Relaxed structures from a DFT study of Co on Mo's site in free-standing monolayer 2H-MoSe2

They can include metastable forms and reference structures, such as a clean host or a free molecule. Learned potentials proposed many of the starting structures, and made any amorphous part.

A slab (CoMo35Se72, charge -1), relaxed in r2SCAN+rVV10:
108
Lattice="19.822 0 0 -9.911 17.1663 0 0 0 19" pbc="T T F"
Se 3.273 1.89 7.85
Se 6.59 1.897 7.846
Se 9.899 1.901 7.843
Se 13.198 1.901 7.847
Se 16.481 1.936 7.827
Se -1.662 4.799 7.82
Se 1.636 4.783 7.831
Se 4.938 4.759 7.846
Se 8.246 4.76 7.845
Se 11.554 4.764 7.845
Se 14.858 4.781 7.848
Se -3.304 7.64 7.84
Se -0.001 7.639 7.847
Se 3.3 7.633 7.844
Se 6.597 7.622 7.843
Se 9.904 7.623 7.844
Se 13.213 7.628 7.843
Se -4.946 10.483 7.84
Se -1.644 10.494 7.841
Se 1.658 10.498 7.842
Se 4.958 10.497 7.843
Se 8.246 10.478 7.847
Se 11.57 10.475 7.847
Se -6.585 13.326 7.82
Se -3.295 13.345 7.846
Se 9.918 13.304 7.827
Se 0.01 13.353 7.842
Se 6.629 13.372 7.828
Se -4.952 16.191 7.831
Se -1.651 16.207 7.844
Se 1.659 16.211 7.843
Se 4.985 16.22 7.829
Se -0.04 1.887 7.931
Se 3.324 13.363 7.853
Se -8.296 16.186 7.93
Se 8.475 16.336 8.035
Co 0.253 0.145 9.501
Mo 16.476 0.07 9.501
Mo 4.935 2.849 9.499
Mo 1.637 2.907 9.5
Mo 8.244 2.851 9.5
Mo 11.547 2.857 9.5
Mo 14.843 2.869 9.501
Mo 18.055 2.937 9.501
Mo -3.298 5.744 9.5
Mo -0.009 5.728 9.5
Mo 3.288 5.724 9.5
Mo 6.592 5.714 9.5
Mo 9.9 5.715 9.5
Mo 13.205 5.726 9.5
Mo -4.953 8.584 9.5
Mo -1.654 8.592 9.5
Mo 1.653 8.593 9.5
Mo 4.952 8.585 9.5
Mo 8.248 8.57 9.5
Mo 11.562 8.572 9.5
Mo -6.585 11.437 9.5
Mo -3.297 11.437 9.5
Mo 0.006 11.448 9.5
Mo 3.309 11.446 9.5
Mo 9.907 11.418 9.5
Mo 6.6 11.459 9.5
Mo 8.298 14.232 9.501
Mo 11.573 14.165 9.5
Mo -4.954 14.294 9.5
Mo -1.643 14.301 9.5
Mo 1.657 14.309 9.5
Mo 4.989 14.324 9.501
Mo -6.576 17.131 9.499
Mo -3.31 17.151 9.499
Mo 0 17.161 9.5
Mo 3.313 17.152 9.5
Se 8.475 16.337 10.967
Se -0.04 1.887 11.069
Se 3.273 1.89 11.149
Se 3.323 13.363 11.147
Se -8.295 16.186 11.07
Se 6.59 1.897 11.153
Se 9.899 1.901 11.156
Se 13.197 1.902 11.153
Se 16.481 1.936 11.175
Se -1.662 4.8 11.18
Se 1.636 4.782 11.169
Se 4.938 4.759 11.153
Se 8.246 4.76 11.154
Se 11.554 4.765 11.155
Se 14.858 4.781 11.153
Se -3.304 7.64 11.16
Se -0.001 7.639 11.153
Se 3.3 7.633 11.156
Se 6.597 7.622 11.157
Se 9.904 7.623 11.155
Se 13.213 7.628 11.157
Se -4.946 10.483 11.16
Se -1.645 10.494 11.158
Se 1.658 10.498 11.158
Se 4.958 10.497 11.157
Se 8.246 10.478 11.153
Se 11.57 10.475 11.152
Se -6.584 13.326 11.18
Se -3.295 13.345 11.153
Se 9.918 13.303 11.174
Se 0.009 13.353 11.158
Se 6.629 13.372 11.173
Se -4.952 16.191 11.168
Se -1.651 16.207 11.156
Se 1.659 16.211 11.157
Se 4.984 16.22 11.173

A slab (CoMo35Se72, charge -1, net moment 6 μB), relaxed in r2SCAN+rVV10:
108
Lattice="19.822 0 0 -9.911 17.1663 0 0 0 19" pbc="T T F"
Se 3.297 1.903 7.849
Se 6.608 1.907 7.843
Se 9.911 1.908 7.843
Se 13.217 1.905 7.844
Se -1.65 4.811 7.816
Se 1.653 4.791 7.834
Se 4.952 4.77 7.846
Se 8.259 4.77 7.844
Se 11.565 4.769 7.846
Se 14.871 4.77 7.844
Se -3.304 7.64 7.843
Se 0.002 7.642 7.844
Se 3.304 7.638 7.84
Se 6.607 7.631 7.844
Se 9.911 7.632 7.844
Se 13.216 7.631 7.843
Se -4.95 10.49 7.841
Se -1.649 10.494 7.84
Se 1.649 10.494 7.841
Se 4.95 10.489 7.84
Se 8.257 10.495 7.846
Se 11.565 10.492 7.843
Se -6.589 13.34 7.838
Se -3.294 13.348 7.841
Se 3.295 13.346 7.844
Se 6.589 13.341 7.832
Se -0.001 13.35 7.84
Se 9.912 13.362 7.85
Se -8.216 16.189 7.834
Se -4.936 16.205 7.839
Se -1.647 16.21 7.841
Se 1.644 16.21 7.843
Se 4.922 16.193 7.816
Se -0.003 1.913 7.88
Se 16.539 1.897 7.869
Se 8.256 16.215 7.881
Mo 9.909 -0.001 9.5
Mo 1.673 2.912 9.5
Mo 4.957 2.86 9.5
Mo 8.26 2.861 9.5
Mo 11.563 2.858 9.5
Mo 14.863 2.865 9.5
Mo -1.653 2.963 9.5
Mo -3.298 5.736 9.5
Mo -0.004 5.737 9.5
Mo 3.301 5.74 9.5
Mo 6.607 5.725 9.5
Mo 9.912 5.723 9.5
Mo 13.219 5.726 9.5
Mo -4.955 8.587 9.5
Mo -1.651 8.594 9.5
Mo 1.654 8.592 9.5
Mo 4.953 8.586 9.5
Mo 8.258 8.585 9.5
Mo 11.565 8.585 9.5
Mo -6.597 11.437 9.5
Mo -3.297 11.443 9.5
Mo 0 11.446 9.5
Mo 3.298 11.44 9.5
Mo 6.592 11.441 9.5
Mo 9.914 11.445 9.5
Mo -8.227 14.279 9.5
Mo -4.94 14.297 9.5
Mo -1.646 14.303 9.5
Mo 1.645 14.302 9.5
Mo 4.943 14.303 9.5
Mo 8.224 14.263 9.5
Co -9.803 17.108 9.5
Mo 6.519 17.119 9.5
Mo -6.569 17.155 9.5
Mo -3.291 17.163 9.5
Mo 3.296 17.157 9.5
Se -0.003 1.913 11.12
Se 16.539 1.897 11.131
Se 8.256 16.215 11.118
Se 3.297 1.904 11.152
Se 6.608 1.907 11.157
Se 9.911 1.908 11.157
Se 13.217 1.905 11.156
Se -1.65 4.811 11.184
Se 1.653 4.791 11.166
Se 4.953 4.77 11.154
Se 8.259 4.77 11.155
Se 11.565 4.769 11.154
Se 14.871 4.77 11.156
Se -3.304 7.64 11.157
Se 0.002 7.642 11.156
Se 3.304 7.638 11.16
Se 6.607 7.631 11.156
Se 9.911 7.632 11.155
Se 13.216 7.631 11.157
Se -4.95 10.49 11.159
Se -1.649 10.494 11.16
Se 1.649 10.494 11.159
Se 4.95 10.489 11.16
Se 8.257 10.494 11.154
Se 11.565 10.492 11.157
Se -6.589 13.34 11.162
Se -3.294 13.348 11.159
Se 3.295 13.346 11.156
Se 6.589 13.341 11.168
Se -0.001 13.35 11.159
Se 9.912 13.362 11.15
Se -8.216 16.189 11.166
Se -4.935 16.205 11.161
Se -1.647 16.21 11.159
Se 1.644 16.21 11.157
Se 4.921 16.193 11.184

A slab (CoMo35Se72, charge -1, net moment 4 μB), relaxed in HSE06:
108
Lattice="19.6876 0 0 -9.8438 17.05 0 0 0 19" pbc="T T F"
Se 3.316 1.915 7.839
Se 1.649 4.747 7.842
Se -1.629 4.759 7.831
Se 3.281 7.581 7.847
Se 13.129 7.58 7.85
Se -1.643 10.418 7.847
Se 1.632 10.415 7.848
Se 4.908 10.41 7.848
Se 3.258 13.248 7.848
Se 6.518 13.235 7.834
Se -6.538 13.26 7.831
Se -0.008 13.255 7.848
Se -4.909 16.105 7.842
Se -1.638 16.101 7.847
Se 1.626 16.095 7.848
Se 4.877 16.077 7.833
Se 0.017 1.866 7.913
Se 6.58 1.897 7.853
Se 9.853 1.895 7.851
Se 13.131 1.889 7.851
Se 16.429 1.875 7.868
Se 8.213 4.742 7.851
Se 11.493 4.737 7.852
Se 14.775 4.732 7.852
Se 4.933 4.75 7.853
Se -3.28 7.58 7.851
Se 0.002 7.582 7.851
Se 6.567 7.585 7.851
Se 9.849 7.585 7.852
Se -4.919 10.42 7.851
Se 8.201 10.428 7.852
Se 11.485 10.43 7.852
Se -3.277 13.261 7.851
Se 9.838 13.29 7.868
Se -8.219 16.131 7.912
Se 8.157 16.076 7.883
Mo 3.347 0.046 9.5
Co 0.113 0.064 9.5
Mo 8.218 2.847 9.5
Mo 11.493 2.84 9.5
Mo 14.771 2.838 9.5
Mo -1.635 2.907 9.5
Mo 1.714 2.876 9.5
Mo 4.944 2.855 9.5
Mo -3.271 5.687 9.5
Mo 0.002 5.689 9.5
Mo 3.283 5.697 9.5
Mo 6.574 5.694 9.5
Mo 9.853 5.688 9.5
Mo 13.134 5.686 9.5
Mo -4.92 8.526 9.5
Mo -1.641 8.529 9.5
Mo 1.642 8.527 9.5
Mo 4.918 8.523 9.5
Mo 8.206 8.533 9.5
Mo 11.491 8.531 9.5
Mo -6.554 11.374 9.5
Mo -3.278 11.365 9.5
Mo -0.007 11.363 9.5
Mo 3.267 11.357 9.5
Mo 6.541 11.355 9.5
Mo 9.843 11.373 9.5
Mo -8.145 14.182 9.5
Mo -4.916 14.207 9.5
Mo -1.639 14.208 9.5
Mo 1.625 14.201 9.5
Mo 4.891 14.19 9.5
Mo 8.125 14.155 9.5
Mo -3.268 17.045 9.5
Mo -0.004 17.048 9.5
Mo 3.26 17.037 9.5
Mo 6.477 17.008 9.5
Se 0.016 1.865 11.087
Se 6.58 1.897 11.147
Se 9.853 1.895 11.149
Se 13.131 1.889 11.148
Se 16.428 1.875 11.132
Se 8.213 4.742 11.149
Se 11.493 4.737 11.147
Se 14.775 4.732 11.147
Se 4.933 4.75 11.147
Se -3.28 7.58 11.149
Se 0.002 7.582 11.148
Se 6.567 7.585 11.149
Se 9.849 7.585 11.147
Se 13.129 7.58 11.15
Se -4.919 10.42 11.149
Se 8.201 10.428 11.148
Se 11.485 10.43 11.147
Se -3.277 13.261 11.148
Se 9.839 13.29 11.133
Se -8.219 16.131 11.088
Se 8.156 16.076 11.118
Se 3.316 1.915 11.161
Se 1.649 4.747 11.158
Se -1.63 4.759 11.169
Se 3.281 7.581 11.153
Se -1.643 10.418 11.152
Se 1.632 10.416 11.152
Se 4.908 10.411 11.152
Se 3.258 13.248 11.151
Se 6.518 13.235 11.166
Se -6.538 13.26 11.169
Se -0.008 13.255 11.152
Se -4.909 16.105 11.158
Se -1.638 16.101 11.153
Se 1.626 16.095 11.152
Se 4.877 16.077 11.167

A slab (CoMo35Se72, charge -1, net moment 2 μB), relaxed in HSE06:
108
Lattice="19.6876 0 0 -9.8438 17.05 0 0 0 19" pbc="T T F"
Se 8.191 10.398 7.738
Se 11.497 10.398 7.738
Se -6.511 13.22 7.703
Se 6.511 13.22 7.703
Se 9.844 13.234 7.692
Se -8.119 16.054 7.662
Se -4.88 16.097 7.732
Se 4.88 16.096 7.731
Se 8.119 16.054 7.662
Se 3.224 1.931 7.832
Se 6.547 1.903 7.789
Se 9.844 1.898 7.781
Se 13.14 1.903 7.789
Se 16.464 1.931 7.831
Se 4.906 4.733 7.803
Se 8.197 4.731 7.784
Se 11.49 4.731 7.784
Se 14.782 4.733 7.803
Se -3.269 7.569 7.788
Se 0 7.567 7.807
Se 3.269 7.569 7.788
Se 6.553 7.562 7.773
Se 9.844 7.563 7.765
Se 13.135 7.562 7.773
Se -4.904 10.4 7.755
Se -1.632 10.409 7.771
Se 1.632 10.409 7.771
Se 4.904 10.4 7.755
Se -3.259 13.25 7.752
Se 3.259 13.25 7.752
Se 0 13.256 7.763
Se -1.632 16.105 7.768
Se 1.632 16.105 7.768
Se -1.617 4.718 7.852
Se 1.618 4.718 7.852
Se 0 1.705 8.098
Co 9.844 16.523 9.136
Mo -8.157 14.173 9.317
Mo 8.157 14.173 9.317
Mo 8.202 2.838 9.433
Mo 11.486 2.838 9.433
Mo 6.56 5.681 9.436
Mo 9.844 5.679 9.426
Mo 13.127 5.681 9.436
Mo -4.919 8.526 9.423
Mo -1.64 8.535 9.441
Mo 1.64 8.535 9.441
Mo 4.919 8.526 9.423
Mo 8.201 8.521 9.407
Mo 11.487 8.521 9.407
Mo -6.551 11.358 9.387
Mo -3.276 11.363 9.41
Mo 0 11.369 9.421
Mo 3.276 11.363 9.41
Mo 6.551 11.358 9.387
Mo 9.844 11.357 9.364
Mo -4.91 14.197 9.385
Mo -1.635 14.206 9.412
Mo 1.635 14.206 9.412
Mo 4.91 14.197 9.384
Mo -6.498 17.036 9.386
Mo -3.273 17.04 9.419
Mo 0 17.048 9.424
Mo 3.273 17.04 9.418
Mo 6.498 17.036 9.385
Mo 4.917 2.841 9.456
Mo 14.771 2.842 9.456
Mo -3.282 5.704 9.46
Mo 0 5.71 9.496
Mo 3.282 5.704 9.46
Mo -1.647 2.897 9.575
Mo 1.647 2.897 9.575
Se -8.291 16.158 10.867
Se 8.29 16.159 10.866
Se 8.21 10.434 11.033
Se 11.478 10.434 11.033
Se -6.572 13.268 11.025
Se 6.572 13.268 11.024
Se 9.844 13.286 10.969
Se 3.294 1.849 11.115
Se 16.394 1.849 11.114
Se 6.568 1.879 11.083
Se 9.844 1.888 11.079
Se 13.12 1.879 11.083
Se 4.927 4.74 11.1
Se 8.206 4.735 11.081
Se 11.482 4.735 11.081
Se 14.76 4.74 11.1
Se -3.29 7.605 11.093
Se 0 7.622 11.111
Se 3.29 7.605 11.094
Se 6.568 7.587 11.071
Se 9.844 7.586 11.062
Se 13.119 7.587 11.071
Se -4.927 10.43 11.058
Se -1.643 10.437 11.076
Se 1.643 10.437 11.076
Se 4.927 10.43 11.058
Se -3.285 13.259 11.051
Se 0 13.264 11.068
Se 3.285 13.259 11.051
Se -4.914 16.071 11.06
Se -1.639 16.094 11.07
Se 1.639 16.094 11.07
Se 4.914 16.071 11.059
Se -1.658 4.812 11.164
Se 1.658 4.812 11.164
Se 0 2.129 11.338

A slab (CoMo35Se72, charge -1, net moment 6 μB), relaxed in HSE06:
108
Lattice="19.6876 0 0 -9.8438 17.05 0 0 0 19" pbc="T T F"
Se -1.643 4.783 7.826
Se 1.643 4.77 7.838
Se -3.282 7.588 7.849
Se 3.282 7.587 7.847
Se -4.913 10.414 7.847
Se -1.637 10.421 7.847
Se 1.638 10.421 7.847
Se 4.914 10.414 7.847
Se -6.532 13.238 7.843
Se 6.534 13.242 7.837
Se -3.266 13.252 7.847
Se 0.001 13.257 7.847
Se -8.133 16.062 7.835
Se -4.887 16.088 7.844
Se -1.632 16.097 7.847
Se 1.631 16.098 7.849
Se 4.881 16.081 7.826
Se -0.003 1.933 7.871
Se 3.269 1.885 7.863
Se 6.563 1.892 7.85
Se 9.843 1.894 7.85
Se 13.125 1.891 7.851
Se 16.423 1.885 7.875
Se 4.919 4.736 7.853
Se 8.202 4.736 7.852
Se 11.485 4.735 7.853
Se 14.768 4.738 7.851
Se 0.001 7.593 7.85
Se 6.562 7.578 7.851
Se 9.844 7.578 7.852
Se 13.125 7.578 7.85
Se 8.202 10.422 7.853
Se 11.487 10.419 7.85
Se 3.269 13.252 7.85
Se 9.846 13.276 7.863
Se 8.17 16.087 7.873
Mo 4.924 2.84 9.5
Mo 8.204 2.84 9.5
Mo 11.483 2.838 9.5
Mo 14.759 2.846 9.5
Mo -1.649 2.945 9.5
Mo 1.657 2.913 9.5
Mo -3.28 5.701 9.5
Mo -0.003 5.704 9.5
Mo 3.281 5.703 9.5
Mo 6.562 5.684 9.5
Mo 9.844 5.683 9.5
Mo 13.127 5.686 9.5
Mo -4.92 8.526 9.5
Mo -1.641 8.535 9.5
Mo 1.643 8.534 9.5
Mo 4.92 8.526 9.5
Mo 8.202 8.525 9.5
Mo 11.486 8.525 9.5
Mo -6.547 11.352 9.5
Mo -3.272 11.362 9.5
Mo 0.001 11.366 9.5
Mo 3.274 11.36 9.5
Mo 6.545 11.357 9.5
Mo 9.847 11.365 9.5
Mo -8.149 14.173 9.5
Mo -4.897 14.194 9.5
Mo -1.632 14.203 9.5
Mo 1.632 14.203 9.5
Mo 4.903 14.201 9.5
Mo 8.15 14.158 9.5
Co -9.77 17.012 9.5
Mo -6.506 17.021 9.5
Mo -3.261 17.044 9.5
Mo -0.001 17.048 9.5
Mo 3.267 17.039 9.5
Mo 6.469 17.006 9.5
Se -0.003 1.934 11.129
Se 3.269 1.885 11.137
Se 6.563 1.892 11.149
Se 9.843 1.894 11.15
Se 13.125 1.891 11.149
Se 16.423 1.885 11.125
Se 4.919 4.736 11.147
Se 8.202 4.736 11.148
Se 11.485 4.735 11.147
Se 14.768 4.738 11.149
Se 0.001 7.593 11.15
Se 6.562 7.578 11.149
Se 9.844 7.578 11.148
Se 13.125 7.578 11.15
Se 8.202 10.422 11.147
Se 11.487 10.419 11.15
Se 3.269 13.252 11.15
Se 9.846 13.276 11.137
Se 8.17 16.087 11.127
Se -1.643 4.783 11.174
Se 1.643 4.77 11.162
Se -3.282 7.588 11.151
Se 3.282 7.587 11.153
Se -4.913 10.414 11.153
Se -1.637 10.421 11.153
Se 1.638 10.421 11.153
Se 4.914 10.414 11.153
Se -6.532 13.238 11.157
Se 6.534 13.242 11.163
Se -3.266 13.252 11.153
Se 0.001 13.257 11.153
Se -8.133 16.062 11.165
Se -4.887 16.088 11.156
Se -1.632 16.097 11.153
Se 1.631 16.098 11.151
Se 4.881 16.081 11.174

A slab (CoMo35Se72, charge -1, net moment 2 μB), relaxed in HSE06:
108
Lattice="19.6876 0 0 -9.8438 17.05 0 0 0 19" pbc="T T F"
Se 3.319 1.912 7.84
Se -1.628 4.759 7.832
Se 1.65 4.751 7.84
Se 3.282 7.583 7.848
Se -1.643 10.418 7.848
Se 1.632 10.415 7.848
Se 4.909 10.411 7.848
Se 3.257 13.247 7.849
Se 6.519 13.237 7.835
Se -6.538 13.258 7.833
Se -0.008 13.254 7.848
Se -4.905 16.103 7.842
Se -1.638 16.1 7.847
Se 1.624 16.095 7.848
Se 4.87 16.075 7.829
Se 0.018 1.869 7.913
Se 6.58 1.897 7.854
Se 9.852 1.895 7.851
Se 13.13 1.888 7.852
Se 16.429 1.876 7.869
Se 8.213 4.742 7.852
Se 11.493 4.738 7.853
Se 14.774 4.732 7.852
Se 4.933 4.751 7.853
Se -3.28 7.579 7.851
Se 0.002 7.583 7.852
Se 6.568 7.586 7.851
Se 9.849 7.585 7.853
Se 13.128 7.58 7.85
Se -4.919 10.419 7.851
Se 8.202 10.428 7.852
Se 11.486 10.429 7.852
Se -3.277 13.259 7.852
Se 9.837 13.29 7.866
Se -8.212 16.128 7.907
Se 8.15 16.076 7.88
Co 0.123 0.049 9.5
Mo 3.353 0.042 9.501
Mo 8.218 2.847 9.501
Mo 11.492 2.84 9.5
Mo 14.77 2.838 9.5
Mo -1.633 2.907 9.5
Mo 1.717 2.884 9.5
Mo 4.945 2.856 9.501
Mo -3.27 5.685 9.5
Mo 0.002 5.69 9.5
Mo 3.284 5.7 9.501
Mo 6.574 5.694 9.501
Mo 9.852 5.689 9.501
Mo 13.134 5.686 9.5
Mo -4.92 8.525 9.5
Mo -1.64 8.529 9.5
Mo 1.642 8.527 9.5
Mo 4.919 8.525 9.501
Mo 8.206 8.533 9.501
Mo 11.491 8.531 9.5
Mo -6.554 11.372 9.5
Mo -3.278 11.364 9.5
Mo -0.006 11.363 9.5
Mo 3.267 11.356 9.5
Mo 6.54 11.355 9.5
Mo 9.844 11.374 9.5
Mo -8.147 14.181 9.5
Mo -4.915 14.206 9.501
Mo -1.638 14.207 9.5
Mo 1.624 14.2 9.5
Mo 4.889 14.192 9.5
Mo 8.129 14.155 9.5
Mo -3.267 17.043 9.501
Mo -0.004 17.047 9.5
Mo 3.257 17.036 9.5
Mo 6.462 17.008 9.5
Se 0.018 1.869 11.087
Se 6.581 1.897 11.148
Se 9.852 1.895 11.15
Se 13.13 1.888 11.148
Se 16.429 1.876 11.131
Se 8.213 4.742 11.15
Se 11.493 4.737 11.148
Se 14.774 4.732 11.148
Se 4.933 4.751 11.148
Se -3.28 7.579 11.149
Se 0.002 7.582 11.149
Se 6.568 7.586 11.15
Se 9.849 7.585 11.148
Se -4.919 10.419 11.15
Se 8.202 10.428 11.148
Se 11.486 10.429 11.148
Se -3.277 13.259 11.149
Se 9.837 13.29 11.134
Se -8.213 16.129 11.094
Se 8.151 16.076 11.12
Se 3.318 1.912 11.161
Se -1.628 4.759 11.169
Se 1.65 4.75 11.161
Se 3.282 7.583 11.153
Se 13.129 7.58 11.15
Se -1.643 10.418 11.153
Se 1.632 10.416 11.153
Se 4.909 10.412 11.153
Se 3.257 13.247 11.151
Se 6.519 13.237 11.165
Se -6.538 13.258 11.168
Se -0.008 13.254 11.153
Se -4.905 16.103 11.16
Se -1.638 16.1 11.154
Se 1.624 16.095 11.152
Se 4.871 16.075 11.171

A slab (CoMo35Se72, charge -2, net moment 5 μB), relaxed in r2SCAN+rVV10:
108
Lattice="19.822 0 0 -9.911 17.1663 0 0 0 19" pbc="T T F"
Se 3.29 1.9 7.848
Se 6.605 1.902 7.843
Se 9.912 1.904 7.843
Se 13.219 1.901 7.846
Se -1.65 4.789 7.833
Se 1.65 4.789 7.833
Se 4.95 4.768 7.843
Se 8.258 4.767 7.844
Se 11.566 4.766 7.844
Se 14.873 4.766 7.845
Se -3.301 7.636 7.84
Se 0 7.64 7.841
Se 3.301 7.637 7.839
Se 6.605 7.631 7.844
Se 9.911 7.632 7.844
Se 13.217 7.63 7.843
Se -4.948 10.489 7.839
Se -1.648 10.492 7.839
Se 1.65 10.493 7.84
Se 4.948 10.49 7.84
Se 8.257 10.496 7.846
Se 11.565 10.496 7.845
Se -6.59 13.343 7.834
Se -3.295 13.346 7.841
Se 0.001 13.348 7.84
Se 3.296 13.347 7.843
Se 6.591 13.344 7.837
Se 9.911 13.366 7.85
Se -4.939 16.201 7.832
Se -1.647 16.206 7.84
Se 1.648 16.206 7.841
Se 4.939 16.201 7.836
Se 0 1.916 7.87
Se 16.533 1.897 7.853
Se -8.251 16.207 7.868
Se 8.251 16.209 7.873
Co 0.002 -0.001 9.5
Mo -1.663 2.911 9.499
Mo 1.666 2.909 9.498
Mo 4.953 2.859 9.497
Mo 8.259 2.857 9.498
Mo 11.564 2.857 9.499
Mo 14.87 2.859 9.5
Mo -3.299 5.738 9.498
Mo 0 5.74 9.498
Mo 3.299 5.739 9.497
Mo 6.604 5.723 9.497
Mo 9.911 5.722 9.498
Mo 13.218 5.723 9.499
Mo -4.95 8.586 9.498
Mo -1.651 8.591 9.498
Mo 1.651 8.591 9.498
Mo 4.951 8.586 9.498
Mo 8.257 8.585 9.498
Mo 11.565 8.585 9.498
Mo -6.59 11.439 9.499
Mo -3.296 11.441 9.498
Mo 0 11.444 9.498
Mo 3.297 11.441 9.499
Mo 6.591 11.439 9.5
Mo 9.911 11.447 9.5
Mo -8.225 14.27 9.499
Mo -4.94 14.297 9.498
Mo -1.645 14.3 9.498
Mo 1.645 14.3 9.5
Mo 4.941 14.297 9.501
Mo 8.228 14.269 9.502
Mo -6.561 17.153 9.497
Mo -3.292 17.154 9.497
Mo 0 17.16 9.499
Mo 3.292 17.154 9.501
Mo 6.558 17.151 9.502
Se 0.001 1.918 11.128
Se 3.291 1.9 11.146
Se 16.533 1.899 11.149
Se -8.249 16.208 11.13
Se 8.253 16.208 11.13
Se 6.604 1.902 11.151
Se 9.911 1.904 11.153
Se 13.219 1.902 11.154
Se -1.65 4.79 11.164
Se 1.651 4.789 11.163
Se 4.95 4.767 11.151
Se 8.257 4.767 11.152
Se 11.565 4.767 11.153
Se 14.873 4.768 11.153
Se -3.301 7.637 11.157
Se 0 7.64 11.155
Se 3.301 7.636 11.156
Se 6.605 7.63 11.153
Se 9.911 7.631 11.153
Se 13.218 7.631 11.153
Se -4.947 10.489 11.157
Se -1.649 10.492 11.157
Se 1.649 10.492 11.157
Se 4.948 10.489 11.158
Se 8.257 10.495 11.153
Se 11.566 10.495 11.152
Se -6.589 13.343 11.163
Se -3.295 13.346 11.155
Se 0 13.348 11.157
Se 3.295 13.346 11.157
Se 6.591 13.342 11.165
Se 9.913 13.365 11.151
Se -4.94 16.202 11.163
Se -1.648 16.206 11.157
Se 1.646 16.206 11.158
Se 4.937 16.201 11.168

A slab (CoMo35Se72, charge -2, net moment 1 μB), relaxed in r2SCAN+rVV10:
108
Lattice="19.822 0 0 -9.911 17.1663 0 0 0 19" pbc="T T F"
Se 8.128 16.144 7.634
Se 0.021 1.943 7.7
Se 13.193 1.904 7.741
Se 16.504 1.913 7.698
Se -1.649 4.807 7.709
Se 1.674 4.784 7.733
Se 14.863 4.784 7.746
Se 6.571 13.315 7.732
Se 4.871 16.179 7.697
Se 3.347 1.855 7.816
Se 6.613 1.892 7.809
Se 9.899 1.904 7.778
Se 4.961 4.76 7.796
Se 8.258 4.77 7.788
Se 11.557 4.777 7.771
Se -3.307 7.645 7.764
Se 0.003 7.638 7.762
Se 3.309 7.632 7.771
Se 6.613 7.635 7.784
Se 9.914 7.644 7.789
Se 13.212 7.649 7.78
Se -4.958 10.511 7.797
Se -1.66 10.497 7.778
Se 1.641 10.485 7.767
Se 4.949 10.48 7.77
Se 8.277 10.51 7.792
Se 11.571 10.518 7.808
Se -0.022 13.343 7.776
Se 3.271 13.329 7.751
Se -3.32 13.36 7.815
Se 9.972 13.404 7.831
Se -1.669 16.201 7.791
Se 1.616 16.2 7.757
Se -6.624 13.405 7.865
Se -4.992 16.213 7.862
Se -8.495 16.381 8.167
Co 19.251 0.218 9.135
Mo -1.635 2.898 9.331
Mo 6.531 17.119 9.318
Mo 1.743 2.907 9.403
Mo 8.267 2.863 9.447
Mo 11.565 2.859 9.417
Mo 14.863 2.857 9.373
Mo -3.292 5.723 9.401
Mo 0.001 5.716 9.398
Mo 3.291 5.735 9.429
Mo 6.612 5.732 9.442
Mo 9.913 5.729 9.437
Mo 13.219 5.726 9.419
Mo -4.95 8.586 9.436
Mo -1.65 8.583 9.423
Mo 1.654 8.584 9.424
Mo 4.951 8.585 9.434
Mo 8.259 8.596 9.442
Mo 11.566 8.594 9.447
Mo -0.002 11.437 9.433
Mo 3.292 11.435 9.421
Mo 6.59 11.444 9.426
Mo 1.638 14.295 9.419
Mo 4.923 14.295 9.389
Mo 8.206 14.257 9.389
Mo -0.004 17.158 9.433
Mo 3.28 17.153 9.395
Mo 4.974 2.86 9.465
Mo -6.592 11.447 9.473
Mo -3.295 11.44 9.454
Mo 9.915 11.464 9.464
Mo -4.939 14.302 9.513
Mo -1.645 14.298 9.454
Mo -3.281 17.15 9.473
Mo 3.36 0.033 9.583
Mo -8.227 14.311 9.593
Se 0.042 1.711 10.834
Se 8.308 16.252 10.884
Se 13.234 1.9 11.049
Se 16.546 1.879 10.981
Se -1.636 4.729 11.047
Se 14.884 4.747 11.05
Se 4.949 16.207 11.04
Se 6.628 1.91 11.117
Se 9.928 1.905 11.087
Se 3.311 1.961 11.148
Se 1.636 4.77 11.083
Se 4.953 4.789 11.095
Se 8.265 4.776 11.097
Se 11.575 4.765 11.078
Se -3.293 7.61 11.076
Se 0 7.612 11.067
Se 3.297 7.632 11.089
Se 6.606 7.64 11.095
Se 9.912 7.635 11.096
Se 13.223 7.622 11.089
Se -4.94 10.475 11.112
Se -1.64 10.474 11.095
Se 1.65 10.483 11.086
Se 4.944 10.493 11.086
Se 8.246 10.505 11.097
Se 11.561 10.497 11.117
Se -3.272 13.333 11.131
Se 0.012 13.34 11.094
Se 3.295 13.349 11.067
Se 6.568 13.362 11.069
Se 9.858 13.383 11.127
Se -1.626 16.203 11.115
Se 1.657 16.206 11.075
Se -6.565 13.322 11.183
Se -4.897 16.207 11.182
Se -8.075 16.136 11.366
